Relaxed surfaces of TaPdNi2 (P21/m)

Miller indices refer to the conventional cell with roughly a = 4.7 Å, b = 5.3 Å, c = 13.0 Å, beta = 97.2°. A slab's termination, or an adsorbate's site, needn't be the most stable one. Unless it was free, the lattice is the bulk crystal's, which may come from another functional.

A (001) slab (12 Ni, 6 Pd and 6 Ta atoms), relaxed in RPBE:
24
Lattice="4.7394 0 0 0 5.347 0 0 0 25.6544" pbc="T T F"
Pd 0.772 4.01 7.298
Pd 3.138 2.679 7.463
Pd 3.138 5.341 7.463
Ta 0.796 1.337 7.756
Ni 2.301 1.337 9.726
Ni 4.671 2.687 9.71
Ta 2.217 4.01 9.659
Ni 4.671 5.333 9.71
Ni 3.13 0.008 11.767
Ta 0.785 1.337 11.803
Ni 3.13 2.665 11.767
Ni 0.672 4.01 11.784
Ni 2.35 1.337 13.871
Ni 4.631 2.682 13.887
Ta 2.237 4.01 13.851
Ni 4.631 5.339 13.887
Ni 3.09 0.014 15.945
Ni 3.09 2.66 15.945
Ni 0.721 4.01 15.929
Ta 0.805 1.337 15.996
Ta 2.226 4.01 17.898
Pd 4.623 0.006 18.191
Pd 4.623 2.668 18.191
Pd 2.25 1.337 18.356

A (001) slab with C added as an adsorbate (1 C, 24 Ni, 12 Pd and 12 Ta atoms), relaxed in RPBE with the first 24 atoms held:
49
Lattice="4.7394 5.347 0 -4.7394 5.347 0 0 0 25.6544" pbc="T T F"
Pd 0.772 4.01 6.048
Pd 0.772 9.357 6.048
Pd -1.601 2.679 6.213
Pd -1.601 5.341 6.213
Pd 3.138 5.341 6.213
Pd -1.601 8.026 6.213
Ta 0.796 1.337 6.506
Ta 0.796 6.684 6.506
Ta -2.522 4.01 8.409
Ta 2.217 4.01 8.409
Ni -0.068 2.687 8.46
Ni -0.068 5.333 8.46
Ni 4.671 5.333 8.46
Ni -2.438 6.684 8.476
Ni 2.301 6.684 8.476
Ni -0.068 8.034 8.46
Ni -1.609 2.665 10.517
Ni 0.672 4.01 10.534
Ni -1.609 5.355 10.517
Ni 3.13 5.355 10.517
Ni -1.609 8.012 10.517
Ni 0.672 9.357 10.534
Ta 0.785 1.337 10.553
Ta 0.785 6.684 10.553
Ni -0.104 2.687 12.648
Ta -2.502 4.01 12.603
Ta 2.234 4.01 12.624
Ni -0.104 5.333 12.648
Ni 4.644 5.342 12.628
Ni -2.397 6.674 12.61
Ni 2.343 6.694 12.61
Ni -0.096 8.026 12.628
Ta 0.823 1.355 14.735
Ni -1.632 2.661 14.711
Ni 0.762 4.01 14.721
Ni -1.632 5.36 14.711
Ni 3.136 5.407 14.658
Ta 0.823 6.665 14.735
Ni -1.603 7.96 14.658
Ni 0.706 9.357 14.673
Ta -2.518 4.01 16.631
Ta 2.419 4.01 16.682
Pd 4.675 5.372 16.969
Pd -0.065 7.996 16.969
Pd -0.179 2.679 17.099
Pd -0.179 5.341 17.099
Pd -2.471 6.698 17.064
Pd 2.269 6.67 17.064
C 0.933 4.01 18.051

A (001) slab with C added as an adsorbate (1 C, 24 Ni, 12 Pd and 12 Ta atoms), relaxed in RPBE with the first 24 atoms held:
49
Lattice="4.7394 5.347 0 -4.7394 5.347 0 0 0 25.6544" pbc="T T F"
Pd 0.772 4.01 6.048
Pd 0.772 9.357 6.048
Pd -1.601 2.679 6.213
Pd -1.601 5.341 6.213
Pd 3.138 5.341 6.213
Pd -1.601 8.026 6.213
Ta 0.796 1.337 6.506
Ta 0.796 6.684 6.506
Ta -2.522 4.01 8.409
Ta 2.217 4.01 8.409
Ni -0.068 2.687 8.46
Ni -0.068 5.333 8.46
Ni 4.671 5.333 8.46
Ni -2.438 6.684 8.476
Ni 2.301 6.684 8.476
Ni -0.068 8.034 8.46
Ni -1.609 2.665 10.517
Ni 0.672 4.01 10.534
Ni -1.609 5.355 10.517
Ni 3.13 5.355 10.517
Ni -1.609 8.012 10.517
Ni 0.672 9.357 10.534
Ta 0.785 1.337 10.553
Ta 0.785 6.684 10.553
Ni -0.102 2.671 12.64
Ta -2.504 4.007 12.609
Ta 2.237 4.007 12.619
Ni -0.117 5.324 12.635
Ni 4.652 5.338 12.625
Ni -2.387 6.673 12.622
Ni 2.358 6.687 12.606
Ni -0.101 8.026 12.624
Ni 3.142 5.405 14.641
Ta 0.823 1.338 14.741
Ni -1.636 2.656 14.707
Ni 0.715 3.988 14.672
Ni -1.641 5.363 14.721
Ta 0.808 6.666 14.722
Ni -1.64 8.002 14.675
Ni 0.7 9.349 14.675
Ta -2.514 3.983 16.669
Ta 2.262 4.034 16.708
Pd -0.101 5.291 16.941
Pd 4.622 5.305 16.923
Pd -0.106 7.974 16.93
Pd -0.207 2.606 17.085
Pd 2.233 6.652 17.051
Pd -2.435 6.574 17.2
C 1.465 2.806 18.104

A (001) slab with O added as an adsorbate (24 Ni, 1 O, 12 Pd and 12 Ta atoms), relaxed in RPBE with the first 24 atoms held:
49
Lattice="4.7394 5.347 0 -4.7394 5.347 0 0 0 25.6544" pbc="T T F"
Pd 0.772 4.01 6.048
Pd 0.772 9.357 6.048
Pd -1.601 2.679 6.213
Pd -1.601 5.341 6.213
Pd 3.138 5.341 6.213
Pd -1.601 8.026 6.213
Ta 0.796 1.337 6.506
Ta 0.796 6.684 6.506
Ta -2.522 4.01 8.409
Ta 2.217 4.01 8.409
Ni -0.068 2.687 8.46
Ni -0.068 5.333 8.46
Ni 4.671 5.333 8.46
Ni -2.438 6.684 8.476
Ni 2.301 6.684 8.476
Ni -0.068 8.034 8.46
Ni -1.609 2.665 10.517
Ni 0.672 4.01 10.534
Ni -1.609 5.355 10.517
Ni 3.13 5.355 10.517
Ni -1.609 8.012 10.517
Ni 0.672 9.357 10.534
Ta 0.785 1.337 10.553
Ta 0.785 6.684 10.553
Ni -0.103 2.693 12.619
Ta -2.503 4.011 12.588
Ni -0.104 5.328 12.619
Ni 4.628 5.339 12.625
Ni -2.365 6.694 12.615
Ni 2.374 6.674 12.615
Ni -0.112 8.03 12.625
Ta 2.234 4.011 12.658
Ni 0.723 9.358 14.642
Ta 0.807 1.353 14.707
Ni -1.636 2.657 14.661
Ni 0.647 4.011 14.679
Ni -1.636 5.365 14.661
Ni 3.082 5.352 14.706
Ta 0.807 6.67 14.707
Ni -1.657 8.017 14.706
Ta -2.494 4.011 16.604
Pd -0.101 2.666 16.918
Pd -0.101 5.357 16.918
Pd 4.652 5.355 16.876
Pd -0.087 8.014 16.876
Pd -2.472 6.646 17.02
Pd 2.268 6.724 17.02
Ta 2.239 4.011 17.099
O 2.634 4.012 18.811

A (001) slab (24 Ni, 12 Pd and 12 Ta atoms), relaxed in RPBE with the first 24 atoms held:
48
Lattice="4.7394 5.347 0 -4.7394 5.347 0 0 0 25.6544" pbc="T T F"
Pd 0.772 4.01 6.048
Pd 0.772 9.357 6.048
Pd -1.601 2.679 6.213
Pd -1.601 5.341 6.213
Pd 3.138 5.341 6.213
Pd -1.601 8.026 6.213
Ta 0.796 1.337 6.506
Ta 0.796 6.684 6.506
Ta -2.522 4.01 8.409
Ta 2.217 4.01 8.409
Ni -0.068 2.687 8.46
Ni -0.068 5.333 8.46
Ni 4.671 5.333 8.46
Ni -2.438 6.684 8.476
Ni 2.301 6.684 8.476
Ni -0.068 8.034 8.46
Ni -1.609 2.665 10.517
Ni 0.672 4.01 10.534
Ni -1.609 5.355 10.517
Ni 3.13 5.355 10.517
Ni -1.609 8.012 10.517
Ni 0.672 9.357 10.534
Ta 0.785 1.337 10.553
Ta 0.785 6.684 10.553
Ni -0.109 2.683 12.635
Ta -2.504 4.011 12.599
Ta 2.236 4.011 12.599
Ni -0.109 5.339 12.635
Ni 4.631 5.339 12.635
Ni -2.389 6.684 12.618
Ni 2.35 6.684 12.618
Ni -0.109 8.03 12.635
Ta 0.805 1.338 14.74
Ni -1.648 2.661 14.691
Ni 0.72 4.011 14.677
Ni -1.649 5.361 14.692
Ni 3.091 5.362 14.692
Ta 0.805 6.685 14.74
Ni -1.649 8.007 14.692
Ni 0.72 9.358 14.677
Ta -2.512 4.011 16.645
Ta 2.227 4.011 16.645
Pd -0.113 2.669 16.937
Pd -0.113 5.354 16.936
Pd 4.626 5.353 16.938
Pd -0.113 8.016 16.938
Pd -2.485 6.685 17.096
Pd 2.255 6.684 17.096
